Relaxed point defects in Ba2CdAs2 (Pnma)

Each is one defect in a periodic cell, named by the atoms that it adds and removes. Nearby atoms may have rearranged, and its site needn't be the most stable one. Unless it was free, the lattice is the bulk crystal's, which may come from another functional.

As in place of one Cd atom (As33Ba32Cd15, charge +2, atomic moments summing to 0.5 μB), loosely relaxed in r2SCAN:
80
Lattice="8.1108 -9.2784 0 8.1108 9.2784 0 0 0 17.7284" pbc="T T T"
Ba 6.197 -3.447 0.749
Ba 14.311 1.125 0.748
Ba 6.425 1.169 0.838
Ba 6.427 5.788 0.837
As 9.617 1.122 1.451
As 9.617 5.833 1.452
As 9.382 -3.654 1.551
As 1.272 1.332 1.551
As 8.731 -5.8 2.79
Cd 8.861 -1.128 2.84
Cd 8.947 3.478 2.793
Cd 8.861 8.084 2.84
As 6.118 -5.801 3.224
As 6.053 -1.151 3.356
As 14.164 -1.171 3.355
As 6.085 3.479 3.357
Ba 3.643 -3.455 3.826
Ba 11.748 -3.5 3.776
Ba 11.752 1.132 3.827
Ba 3.637 1.179 3.776
Ba 7.682 -8.122 5.082
Ba 7.682 -3.478 5.082
Ba 7.683 1.173 5.106
Ba 7.682 5.784 5.106
As 10.141 -5.8 5.535
As 10.104 -1.178 5.478
As 1.993 -1.144 5.478
As 10.133 3.479 5.481
Cd 12.961 -1.181 6.081
Cd 4.851 -1.141 6.08
Cd 4.901 3.478 6.087
Cd 12.872 3.478 6.2
As 5.483 -3.473 7.384
As 5.475 1.162 7.402
As 13.594 1.152 7.384
As 5.475 5.794 7.403
Ba 10.397 -3.454 8.049
Ba 2.287 1.133 8.05
Ba 10.391 1.142 8.043
Ba 10.393 5.816 8.044
Ba 5.839 -5.8 9.744
Ba 5.836 -1.158 9.731
Ba 13.948 -1.164 9.731
Ba 5.824 3.479 9.745
As 10.745 -5.799 10.316
As 2.652 -1.155 10.334
As 10.762 -1.166 10.334
As 10.758 3.478 10.325
Cd 3.294 -3.478 11.655
Cd 11.403 -3.49 11.657
Cd 3.293 1.17 11.655
Cd 11.405 1.156 11.654
As 6.13 -3.477 12.22
As 6.13 1.163 12.227
As 14.24 1.155 12.218
As 6.131 5.794 12.229
Ba 8.557 -5.8 12.628
Ba 8.556 -1.16 12.634
Ba 8.562 3.478 12.645
Ba 8.556 8.117 12.633
Ba 4.509 -1.153 13.936
Ba 12.619 -1.168 13.938
Ba 12.604 3.478 13.923
Ba 4.511 3.478 13.964
As 10.172 -3.482 14.368
As 10.184 1.143 14.379
As 2.062 1.16 14.369
As 10.185 5.814 14.379
Cd 7.318 -8.118 14.908
Cd 7.316 -3.481 14.907
Cd 7.343 1.165 14.923
Cd 7.343 5.793 14.924
As 6.654 -5.8 16.25
As 6.697 -1.154 16.257
As 14.809 -1.166 16.256
As 6.719 3.478 16.266
Ba 9.812 -5.801 16.793
Ba 9.854 -1.181 16.825
Ba 1.742 -1.141 16.827
Ba 9.906 3.478 16.847

Ba in place of one As atom (As31Ba33Cd16, charge +1), relaxed in r2SCAN:
80
Lattice="8.1108 -9.2784 0 8.1108 9.2784 0 0 0 17.7284" pbc="T T T"
Ba 6.358 -3.527 0.965
Ba 6.443 1.16 0.961
Ba 6.362 5.845 0.965
Ba 7.337 -8.12 1.315
As 9.652 1.158 1.409
As 9.576 -3.393 1.53
As 9.579 5.711 1.53
Cd 9.292 -5.842 2.715
Cd 1.18 -1.119 2.719
Cd 8.972 -1.113 2.821
Cd 8.973 3.432 2.822
As 6.092 -5.857 3.387
As 6.103 -1.139 3.395
As 14.204 -1.103 3.389
As 6.104 3.457 3.394
Ba 3.583 1.159 3.734
Ba 3.697 -3.507 3.813
Ba 11.807 -3.452 3.811
Ba 11.795 1.159 3.812
Ba 7.768 -3.531 5.039
Ba 7.768 5.848 5.043
Ba 7.806 -8.119 5.156
Ba 7.722 1.16 5.152
As 10.149 -1.153 5.534
As 10.149 3.471 5.533
As 10.234 -5.786 5.591
As 2.123 -1.175 5.591
Cd 4.916 -1.146 6.083
Cd 13.033 -1.149 6.062
Cd 4.914 3.464 6.085
Cd 13.034 3.466 6.062
As 5.586 -3.493 7.399
As 13.656 1.159 7.42
As 5.585 5.81 7.401
As 5.583 1.159 7.464
Ba 10.49 -3.472 7.994
Ba 2.403 1.159 8.007
Ba 10.464 1.159 8.007
Ba 10.49 5.79 7.994
Ba 5.905 -5.799 9.689
Ba 5.939 -1.182 9.695
Ba 14.017 -1.162 9.688
Ba 5.94 3.499 9.695
As 10.827 -5.804 10.354
As 2.715 -1.158 10.354
As 10.803 -1.15 10.383
As 10.802 3.467 10.382
Cd 3.324 -3.468 11.615
Cd 11.436 -3.493 11.615
Cd 3.402 1.159 11.582
Cd 11.524 1.159 11.632
As 6.186 -3.462 12.257
As 6.18 1.159 12.269
As 14.289 1.159 12.259
As 6.186 5.78 12.257
Ba 8.601 -5.819 12.641
Ba 8.601 8.137 12.641
Ba 8.602 -1.12 12.697
Ba 8.602 3.438 12.698
Ba 12.632 -1.232 13.881
Ba 4.467 -1.149 13.914
Ba 4.468 3.467 13.914
Ba 12.633 3.549 13.881
As 10.149 -3.486 14.392
As 10.15 5.804 14.392
As 2.049 1.159 14.512
As 10.286 1.159 14.564
Cd 7.271 -3.492 14.942
Cd 7.272 5.81 14.943
Cd 7.391 -8.119 14.964
Cd 7.236 1.159 15.025
As 6.533 -1.189 16.311
As 6.534 3.507 16.312
As 6.638 -5.878 16.361
As 14.75 -1.083 16.361
Ba 9.635 -1.292 16.849
Ba 9.636 3.609 16.85
Ba 9.939 -5.66 16.879
Ba 1.829 -1.3 16.881
Ba 12.483 1.158 17.222

Ba in place of one As atom (As31Ba33Cd16, charge +3), relaxed in r2SCAN:
80
Lattice="8.1108 -9.2784 0 8.1108 9.2784 0 0 0 17.7284" pbc="T T T"
Ba 6.37 -3.525 0.917
Ba 6.477 1.172 0.925
Ba 6.344 5.846 0.927
Ba 7.247 -8.107 1.268
As 9.696 1.185 1.385
As 9.616 -3.495 1.514
As 9.611 5.86 1.479
Cd 9.023 -1.141 2.818
Cd 8.997 3.497 2.841
Cd 9.237 -5.856 2.854
Cd 9.004 7.907 3.077
As 6.168 -5.871 3.375
As 6.132 -1.147 3.364
As 14.33 -1.118 3.418
As 6.135 3.472 3.381
Ba 3.735 -3.506 3.805
Ba 11.844 -3.461 3.839
Ba 3.695 1.149 3.795
Ba 11.848 1.156 3.803
Ba 7.78 -3.5 5.044
Ba 7.758 1.154 5.122
Ba 7.71 5.705 5.234
Ba 7.789 -8.09 5.264
As 2.097 -1.175 5.545
As 10.183 -1.15 5.499
As 10.187 3.476 5.498
As 10.228 -5.799 5.554
Cd 4.98 -1.171 6.075
Cd 13.001 -1.145 6.135
Cd 4.888 3.46 6.123
Cd 13.039 3.469 6.08
As 5.601 -3.489 7.392
As 5.571 1.15 7.417
As 13.609 1.164 7.445
As 5.477 5.797 7.446
Ba 10.398 -3.468 8.036
Ba 2.4 1.157 8.033
Ba 10.423 1.17 8.03
Ba 10.528 5.789 8.016
Ba 5.905 -5.798 9.71
Ba 5.949 -1.163 9.71
Ba 13.983 -1.162 9.721
Ba 5.912 3.483 9.721
As 10.813 -5.806 10.338
As 2.732 -1.153 10.331
As 10.782 -1.143 10.377
As 10.807 3.481 10.373
Cd 3.331 -3.454 11.606
Cd 11.418 -3.495 11.61
Cd 3.372 1.163 11.61
Cd 11.503 1.167 11.642
As 6.186 -3.453 12.247
As 6.175 5.782 12.245
As 6.175 1.167 12.266
As 14.273 1.163 12.257
Ba 8.591 -5.808 12.617
Ba 8.594 8.136 12.587
Ba 8.595 -1.115 12.696
Ba 8.599 3.453 12.678
Ba 12.63 -1.24 13.865
Ba 4.494 -1.143 13.908
Ba 4.483 3.473 13.912
Ba 12.636 3.572 13.864
As 10.15 -3.489 14.383
As 10.147 5.828 14.372
As 2.053 1.162 14.452
As 10.268 1.174 14.535
Cd 7.39 -8.12 14.924
Cd 7.285 -3.486 14.927
Cd 7.273 5.821 14.918
Cd 7.258 1.171 15.008
As 6.655 -5.884 16.349
As 6.564 -1.181 16.307
As 6.561 3.521 16.307
As 14.755 -1.069 16.356
Ba 9.945 -5.678 16.819
Ba 1.814 -1.263 16.764
Ba 9.656 -1.311 16.861
Ba 9.652 3.648 16.851
Ba 12.433 1.177 17.054

Ba in place of one As atom (As31Ba33Cd16, charge +5), relaxed in r2SCAN:
80
Lattice="8.1108 -9.2784 0 8.1108 9.2784 0 0 0 17.7284" pbc="T T T"
Ba 6.385 -3.516 0.877
Ba 6.523 1.16 0.904
Ba 6.385 5.834 0.877
Ba 7.48 -8.119 1.216
As 9.679 -3.512 1.447
As 9.723 1.159 1.399
As 9.679 5.83 1.447
Cd 9.024 -1.157 2.824
Cd 9.025 3.476 2.826
Cd 8.967 -5.429 3.089
Cd 8.966 7.746 3.089
As 6.268 -5.871 3.337
As 14.38 -1.088 3.336
As 6.153 -1.156 3.364
As 6.154 3.475 3.363
Ba 3.774 -3.523 3.806
Ba 11.884 -3.436 3.806
Ba 11.892 1.159 3.796
Ba 3.79 1.16 3.869
Ba 7.771 1.16 5.127
Ba 7.705 -3.339 5.245
Ba 7.703 5.657 5.248
Ba 7.745 -8.12 5.286
As 10.184 -5.801 5.479
As 2.073 -1.16 5.479
As 10.207 -1.15 5.483
As 10.207 3.469 5.482
Cd 4.892 -1.184 6.112
Cd 4.891 3.502 6.114
Cd 12.964 -1.145 6.183
Cd 12.969 3.463 6.18
As 5.484 -3.482 7.442
As 5.485 1.159 7.358
As 5.481 5.8 7.443
As 13.613 1.159 7.459
Ba 10.43 -3.461 8.059
Ba 2.331 1.158 8.07
Ba 10.417 1.159 8.059
Ba 10.433 5.778 8.058
Ba 5.908 -5.793 9.746
Ba 14.019 -1.169 9.746
Ba 5.917 -1.147 9.716
Ba 5.917 3.464 9.716
As 10.83 -5.806 10.321
As 2.72 -1.156 10.321
As 10.822 -1.15 10.361
As 10.823 3.468 10.361
Cd 3.342 -3.468 11.6
Cd 11.453 -3.493 11.6
Cd 3.369 1.158 11.601
Cd 11.536 1.158 11.644
As 6.196 -3.457 12.231
As 6.186 1.158 12.236
As 6.197 5.774 12.23
As 14.295 1.158 12.259
Ba 8.601 -5.811 12.586
Ba 8.601 8.127 12.585
Ba 8.614 -1.111 12.653
Ba 8.615 3.427 12.653
Ba 12.668 -1.244 13.876
Ba 4.518 -1.146 13.875
Ba 4.518 3.462 13.874
Ba 12.668 3.56 13.876
As 10.167 -3.478 14.334
As 10.167 5.795 14.334
As 2.086 1.158 14.44
As 10.3 1.158 14.531
Cd 7.432 -8.119 14.914
Cd 7.293 -3.476 14.898
Cd 7.294 5.792 14.897
Cd 7.266 1.159 14.981
As 6.571 -1.185 16.287
As 6.57 3.503 16.286
As 6.715 -5.904 16.363
As 14.826 -1.056 16.362
Ba 9.999 -5.611 16.667
Ba 1.889 -1.35 16.666
Ba 9.658 -1.284 16.812
Ba 9.659 3.601 16.812
Ba 12.489 1.158 17.094

Ba in place of one As atom (As31Ba33Cd16, charge -1), relaxed in r2SCAN:
80
Lattice="8.1108 -9.2784 0 8.1108 9.2784 0 0 0 17.7284" pbc="T T T"
Ba 5.884 0.635 0.555
Ba 5.89 6.322 0.558
Ba 6.444 -3.572 0.865
Ba 14.556 1.254 0.867
As 9.602 -3.446 1.502
As 1.493 1.127 1.502
As 9.091 1.244 1.594
As 9.09 5.711 1.598
Ba 6.417 3.478 2.163
Cd 8.936 -5.798 2.841
Cd 8.81 -1.179 2.815
Cd 8.812 8.139 2.814
Cd 9.347 3.477 3.118
As 5.986 -5.797 3.34
As 14.097 -1.178 3.354
As 5.985 -1.135 3.357
Ba 3.612 -3.395 3.747
Ba 11.723 1.076 3.746
Ba 11.63 -3.427 3.955
Ba 3.517 1.11 3.958
Ba 7.642 -8.118 5.096
Ba 7.642 -3.478 5.098
Ba 7.71 1.139 5.137
Ba 7.709 5.818 5.128
As 9.995 -5.797 5.54
As 1.932 -1.173 5.557
As 10.045 -1.147 5.558
As 10.209 3.48 5.626
Cd 5.066 3.48 5.803
Cd 12.962 3.479 6.066
Cd 4.831 -1.172 6.16
Cd 12.948 -1.148 6.159
As 5.492 -3.488 7.421
As 5.451 1.151 7.423
As 13.605 1.168 7.421
As 5.455 5.808 7.423
Ba 10.396 -3.5 8.038
Ba 10.414 1.146 8.043
Ba 2.28 1.182 8.038
Ba 10.409 5.812 8.042
Ba 5.871 -5.798 9.716
Ba 5.874 -1.155 9.719
Ba 13.989 -1.164 9.721
Ba 5.86 3.478 9.661
As 10.808 -5.799 10.349
As 10.786 3.479 10.335
As 2.675 -1.168 10.368
As 10.79 -1.152 10.369
Cd 3.327 -3.508 11.662
Cd 11.439 -3.476 11.669
Cd 3.326 1.155 11.667
Cd 11.441 1.188 11.662
As 6.181 -3.505 12.218
As 6.165 1.161 12.235
As 14.293 1.185 12.217
As 6.168 5.795 12.237
Ba 8.612 -5.799 12.628
Ba 8.578 3.479 12.606
Ba 8.579 -1.151 12.682
Ba 8.578 8.109 12.686
Ba 4.493 -1.199 13.909
Ba 12.604 -1.122 13.91
Ba 4.511 3.478 13.927
Ba 12.62 3.479 14.028
As 10.246 -3.464 14.401
As 2.135 1.144 14.403
As 10.178 1.199 14.432
As 10.177 5.759 14.434
Cd 7.415 -8.037 14.884
Cd 7.415 -3.558 14.882
Cd 7.308 1.208 14.939
Cd 7.307 5.75 14.941
As 6.756 -1.275 16.119
As 14.866 -1.043 16.119
As 6.808 -5.797 16.242
As 6.431 3.477 16.462
Ba 10.059 -5.798 16.937
Ba 1.733 -1.223 16.903
Ba 9.845 -1.098 16.902
Ba 9.642 3.478 16.922

Ba in place of one As atom (As31Ba33Cd16, charge +2, atomic moments summing to 0.4 μB), relaxed in r2SCAN:
80
Lattice="8.1108 -9.2784 0 8.1108 9.2784 0 0 0 17.7284" pbc="T T T"
Ba 6.359 -3.526 0.946
Ba 6.464 1.16 0.943
Ba 6.36 5.845 0.946
Ba 7.295 -8.119 1.291
As 9.679 1.159 1.399
As 9.595 -3.451 1.517
As 9.596 5.77 1.517
Cd 9.194 -5.796 2.845
Cd 8.998 -1.136 2.825
Cd 8.998 3.454 2.825
Cd 1.075 -1.173 2.853
As 6.162 -5.855 3.397
As 6.12 -1.143 3.382
As 14.274 -1.106 3.4
As 6.12 3.461 3.382
Ba 3.72 -3.508 3.815
Ba 11.83 -3.453 3.815
Ba 3.634 1.159 3.75
Ba 11.835 1.159 3.806
Ba 7.764 -3.486 5.083
Ba 7.745 1.159 5.132
Ba 7.762 5.8 5.088
Ba 7.8 -8.117 5.22
As 10.175 -1.152 5.512
As 10.175 3.47 5.512
As 10.228 -5.787 5.558
As 2.116 -1.173 5.558
Cd 4.929 -1.149 6.081
Cd 13.036 -1.149 6.083
Cd 4.927 3.466 6.083
Cd 13.036 3.467 6.081
As 5.566 -3.486 7.404
As 5.582 1.159 7.436
As 13.632 1.16 7.434
As 5.564 5.803 7.406
Ba 10.479 -3.471 8.005
Ba 2.408 1.159 8.009
Ba 10.444 1.159 8.015
Ba 10.481 5.789 8.005
Ba 5.895 -5.798 9.702
Ba 5.935 -1.174 9.702
Ba 14.007 -1.163 9.702
Ba 5.935 3.491 9.703
As 10.825 -5.806 10.341
As 2.714 -1.155 10.341
As 10.796 -1.152 10.377
As 10.795 3.47 10.377
Cd 3.317 -3.463 11.612
Cd 11.429 -3.498 11.611
Cd 3.389 1.159 11.59
Cd 11.512 1.159 11.637
As 6.179 -3.46 12.253
As 6.174 1.159 12.269
As 14.278 1.159 12.259
As 6.18 5.778 12.252
Ba 8.595 -5.817 12.624
Ba 8.595 8.136 12.624
Ba 8.598 -1.124 12.695
Ba 8.598 3.441 12.696
Ba 12.628 -1.24 13.873
Ba 4.471 -1.149 13.915
Ba 4.471 3.467 13.916
Ba 12.628 3.558 13.873
As 10.144 -3.496 14.39
As 10.145 5.814 14.39
As 2.044 1.159 14.491
As 10.275 1.159 14.552
Cd 7.385 -8.119 14.946
Cd 7.27 -3.493 14.933
Cd 7.271 5.812 14.933
Cd 7.239 1.159 15.017
As 6.545 -1.191 16.311
As 6.546 3.51 16.311
As 6.637 -5.881 16.358
As 14.749 -1.079 16.358
Ba 9.929 -5.678 16.856
Ba 1.818 -1.281 16.855
Ba 9.643 -1.307 16.855
Ba 9.644 3.625 16.856
Ba 12.455 1.159 17.134

Ba in place of one As atom (As31Ba33Cd16, charge +4, atomic moments summing to 0.3 μB), relaxed in r2SCAN:
80
Lattice="8.1108 -9.2784 0 8.1108 9.2784 0 0 0 17.7284" pbc="T T T"
Ba 6.375 -3.515 0.901
Ba 6.502 1.162 0.915
Ba 6.364 5.835 0.906
Ba 7.372 -8.127 1.241
As 9.712 1.164 1.396
As 9.649 -3.511 1.478
As 9.645 5.836 1.47
Cd 9.029 -1.154 2.826
Cd 9.018 3.483 2.831
Cd 9.028 -5.563 3.047
Cd 9.002 7.836 3.079
As 6.245 -5.864 3.375
As 6.136 -1.147 3.369
As 14.354 -1.107 3.388
As 6.137 3.468 3.374
Ba 3.758 -3.514 3.814
Ba 11.867 -3.449 3.83
Ba 3.696 1.155 3.764
Ba 11.877 1.16 3.803
Ba 7.761 1.161 5.117
Ba 7.729 -3.382 5.183
Ba 7.713 5.682 5.23
Ba 7.766 -8.123 5.289
As 10.198 -5.803 5.516
As 2.093 -1.167 5.518
As 10.2 -1.147 5.487
As 10.207 3.47 5.488
Cd 4.928 -1.153 6.087
Cd 4.898 3.463 6.1
Cd 13.019 3.467 6.137
Cd 12.997 -1.148 6.15
As 5.526 -3.476 7.424
As 5.545 1.158 7.4
As 5.481 5.791 7.433
As 13.608 1.159 7.458
Ba 10.423 -3.468 8.047
Ba 2.382 1.155 8.047
Ba 10.416 1.165 8.042
Ba 10.471 5.787 8.038
Ba 5.896 -5.795 9.733
Ba 5.929 -1.155 9.72
Ba 13.989 -1.17 9.735
Ba 5.911 3.476 9.721
As 10.816 -5.808 10.33
As 2.72 -1.154 10.329
As 10.789 -1.149 10.371
As 10.803 3.473 10.37
Cd 3.325 -3.461 11.607
Cd 11.423 -3.497 11.608
Cd 3.366 1.159 11.606
Cd 11.507 1.161 11.644
As 6.181 -3.456 12.246
As 6.175 5.777 12.243
As 6.17 1.162 12.26
As 14.271 1.159 12.262
Ba 8.586 -5.812 12.6
Ba 8.589 8.13 12.588
Ba 8.596 -1.116 12.683
Ba 8.597 3.441 12.671
Ba 12.635 -1.245 13.873
Ba 4.492 -1.147 13.899
Ba 4.489 3.467 13.898
Ba 12.638 3.566 13.873
As 10.147 -3.493 14.363
As 2.055 1.158 14.444
As 10.145 5.814 14.358
As 10.272 1.164 14.534
Cd 7.397 -8.121 14.919
Cd 7.279 -3.486 14.916
Cd 7.273 5.808 14.912
Cd 7.251 1.165 14.998
As 6.562 -1.186 16.299
As 6.556 3.511 16.299
As 6.673 -5.894 16.361
As 14.775 -1.065 16.363
Ba 9.961 -5.664 16.747
Ba 1.841 -1.296 16.735
Ba 9.653 -1.303 16.835
Ba 9.646 3.626 16.831
Ba 12.448 1.166 17.069

Cd in place of one As atom (As31Ba32Cd17, charge -1), relaxed in r2SCAN:
80
Lattice="8.1108 -9.2784 0 8.1108 9.2784 0 0 0 17.7284" pbc="T T T"
Ba 6.17 1.158 0.848
Ba 6.358 -3.482 0.884
Ba 6.356 5.799 0.885
Ba 14.667 1.16 0.966
Cd 1.904 1.159 1.261
As 9.515 -3.398 1.489
As 9.444 1.16 1.467
As 9.514 5.715 1.487
Cd 8.973 -5.849 2.681
Cd 8.972 8.166 2.681
Cd 8.853 -1.132 2.792
Cd 8.852 3.45 2.792
As 6.003 -5.798 3.377
As 6.018 -1.163 3.396
As 14.113 -1.16 3.377
As 6.018 3.479 3.395
Ba 11.696 1.16 3.739
Ba 3.588 -3.483 3.778
Ba 11.701 -3.478 3.779
Ba 3.576 1.159 3.875
Ba 7.693 -8.119 5.045
Ba 7.676 -3.507 5.057
Ba 7.653 1.159 5.092
Ba 7.675 5.824 5.056
As 10.082 -1.151 5.52
As 10.083 3.47 5.521
As 10.108 -5.775 5.573
As 1.998 -1.186 5.574
Cd 12.944 -1.15 6.049
Cd 12.943 3.467 6.05
Cd 4.822 -1.192 6.093
Cd 4.822 3.51 6.093
As 5.508 -3.502 7.413
As 5.462 1.16 7.401
As 13.613 1.158 7.399
As 5.509 5.819 7.413
Ba 10.42 -3.464 8.004
Ba 2.281 1.159 8.026
Ba 10.433 1.16 7.985
Ba 10.419 5.782 8.004
Ba 5.828 -5.812 9.703
Ba 5.822 -1.165 9.696
Ba 13.94 -1.15 9.702
Ba 5.822 3.483 9.697
As 10.756 -5.785 10.33
As 2.646 -1.176 10.33
As 10.756 -1.145 10.322
As 10.755 3.464 10.323
Cd 3.254 1.158 11.649
Cd 3.287 -3.503 11.651
Cd 11.398 -3.458 11.65
Cd 11.408 1.159 11.655
As 6.135 -3.489 12.226
As 6.13 1.159 12.204
As 14.253 1.158 12.23
As 6.135 5.807 12.227
Ba 8.561 -5.796 12.633
Ba 8.559 -1.148 12.627
Ba 8.559 3.466 12.627
Ba 8.561 8.112 12.634
Ba 4.507 -1.149 13.911
Ba 4.507 3.465 13.909
Ba 12.634 -1.143 13.97
Ba 12.634 3.46 13.971
As 10.196 -3.44 14.323
As 2.078 1.158 14.348
As 10.196 5.756 14.325
As 10.179 1.159 14.358
Cd 7.323 -3.472 14.927
Cd 7.317 1.159 14.935
Cd 7.321 5.789 14.927
Cd 7.391 -8.12 14.955
As 6.741 -5.811 16.287
As 6.665 -1.169 16.253
As 14.849 -1.15 16.288
As 6.664 3.486 16.253
Ba 9.959 -5.601 16.792
Ba 1.847 -1.359 16.792
Ba 9.841 -1.12 16.892
Ba 9.841 3.437 16.892

Cd in place of one As atom (As31Ba32Cd17, charge -3), relaxed in r2SCAN:
80
Lattice="8.1108 -9.2784 0 8.1108 9.2784 0 0 0 17.7284" pbc="T T T"
Ba 6.059 1.159 0.831
Ba 6.328 -3.482 0.873
Ba 14.679 1.157 0.915
Ba 6.331 5.801 0.873
Cd 2.021 1.16 1.203
As 9.477 -3.388 1.493
As 9.374 1.159 1.479
As 9.479 5.706 1.493
Cd 8.992 -5.898 2.625
Cd 8.998 8.214 2.628
Cd 8.804 -1.132 2.801
Cd 8.803 3.45 2.8
As 5.96 -5.805 3.374
As 5.999 -1.174 3.418
As 14.068 -1.157 3.374
As 6 3.492 3.418
Ba 11.654 1.158 3.716
Ba 3.555 -3.463 3.779
Ba 11.665 -3.501 3.778
Ba 3.578 1.16 3.934
Ba 7.677 -8.121 5.033
Ba 7.656 -3.533 5.048
Ba 7.655 5.851 5.048
Ba 7.623 1.159 5.097
As 10.05 -1.156 5.528
As 10.05 3.472 5.528
As 10.083 -5.777 5.619
As 1.973 -1.184 5.617
Cd 12.905 -1.149 6.038
Cd 12.907 3.464 6.038
Cd 4.8 -1.199 6.123
Cd 4.8 3.515 6.126
As 5.493 -3.511 7.419
As 5.462 1.158 7.427
As 13.585 1.158 7.391
As 5.493 5.827 7.419
Ba 10.399 -3.457 8.027
Ba 10.401 1.159 8.001
Ba 10.399 5.773 8.025
Ba 2.264 1.159 8.059
Ba 5.839 -5.82 9.706
Ba 5.825 -1.171 9.712
Ba 13.95 -1.143 9.706
Ba 5.824 3.487 9.713
As 10.754 -5.783 10.346
As 2.643 -1.179 10.346
As 10.762 -1.141 10.33
As 10.762 3.457 10.33
Cd 3.295 -3.507 11.653
Cd 11.407 -3.454 11.653
Cd 3.259 1.158 11.672
Cd 11.424 1.158 11.658
As 6.148 -3.493 12.21
As 6.152 1.159 12.201
As 14.267 1.159 12.235
As 6.149 5.809 12.212
Ba 8.557 -5.801 12.65
Ba 8.554 -1.146 12.621
Ba 8.556 3.464 12.623
Ba 8.557 8.118 12.652
Ba 4.491 -1.157 13.91
Ba 4.491 3.473 13.91
Ba 12.628 -1.145 13.975
Ba 12.627 3.463 13.975
As 10.199 -3.44 14.336
As 10.199 5.758 14.337
As 2.102 1.159 14.369
As 10.189 1.159 14.373
Cd 7.321 -3.461 14.919
Cd 7.318 1.159 14.925
Cd 7.322 5.778 14.921
Cd 7.445 -8.119 15.016
As 6.657 -1.16 16.247
As 6.658 3.477 16.246
As 6.732 -5.784 16.272
As 14.843 -1.176 16.272
Ba 9.963 -5.628 16.816
Ba 1.854 -1.331 16.816
Ba 9.825 -1.112 16.9
Ba 9.826 3.432 16.9

Cd in place of one As atom (As31Ba32Cd17, charge -2, atomic moments summing to 0.3 μB), loosely relaxed in r2SCAN:
80
Lattice="8.1108 -9.2784 0 8.1108 9.2784 0 0 0 17.7284" pbc="T T T"
Ba 6.093 1.158 0.848
Ba 6.353 -3.481 0.886
Ba 14.709 1.16 0.928
Ba 6.351 5.8 0.885
Cd 1.928 1.16 1.2
As 9.504 -3.39 1.492
As 9.413 1.159 1.471
As 9.503 5.708 1.49
Cd 9.011 -5.876 2.654
Cd 9.011 8.195 2.652
Cd 8.837 -1.131 2.793
Cd 8.835 3.449 2.792
As 5.996 -5.797 3.377
As 6.025 -1.172 3.415
As 14.107 -1.163 3.378
As 6.026 3.489 3.414
Ba 11.698 1.16 3.712
Ba 3.583 -3.47 3.774
Ba 11.695 -3.492 3.776
Ba 3.586 1.16 3.897
Ba 7.706 -8.119 5.025
Ba 7.681 -3.523 5.049
Ba 7.645 1.159 5.095
Ba 7.68 5.839 5.051
As 10.081 -1.15 5.52
As 10.08 3.468 5.522
As 10.111 -5.772 5.603
As 2.001 -1.189 5.602
Cd 12.94 -1.148 6.037
Cd 12.939 3.466 6.037
Cd 4.822 -1.19 6.11
Cd 4.824 3.508 6.109
As 5.515 -3.506 7.413
As 5.485 1.16 7.424
As 13.616 1.159 7.391
As 5.516 5.823 7.413
Ba 10.427 -3.458 8.004
Ba 2.294 1.159 8.025
Ba 10.435 1.159 7.982
Ba 10.425 5.776 8.004
Ba 5.833 -5.815 9.697
Ba 5.818 -1.167 9.697
Ba 13.943 -1.147 9.696
Ba 5.818 3.485 9.697
As 10.753 -5.785 10.33
As 2.642 -1.176 10.329
As 10.759 -1.144 10.322
As 10.76 3.462 10.322
Cd 11.419 1.159 11.649
Cd 3.284 -3.501 11.651
Cd 11.394 -3.46 11.651
Cd 3.247 1.158 11.66
As 6.137 -3.486 12.215
As 6.135 1.158 12.205
As 14.26 1.158 12.232
As 6.137 5.803 12.215
Ba 8.567 -5.8 12.649
Ba 8.565 -1.149 12.628
Ba 8.566 3.466 12.629
Ba 8.567 8.117 12.649
Ba 4.495 -1.15 13.918
Ba 4.495 3.467 13.917
Ba 12.628 -1.149 13.959
Ba 12.628 3.466 13.96
As 10.195 -3.446 14.329
As 2.086 1.158 14.348
As 10.195 5.763 14.33
As 10.186 1.158 14.357
Cd 7.32 -3.465 14.922
Cd 7.322 1.159 14.931
Cd 7.318 5.782 14.922
Cd 7.416 -8.12 15
As 6.67 -1.163 16.248
As 6.668 3.48 16.248
As 6.712 -5.783 16.266
As 14.821 -1.177 16.267
Ba 9.937 -5.651 16.821
Ba 1.824 -1.308 16.821
Ba 9.841 -1.118 16.901
Ba 9.84 3.435 16.9
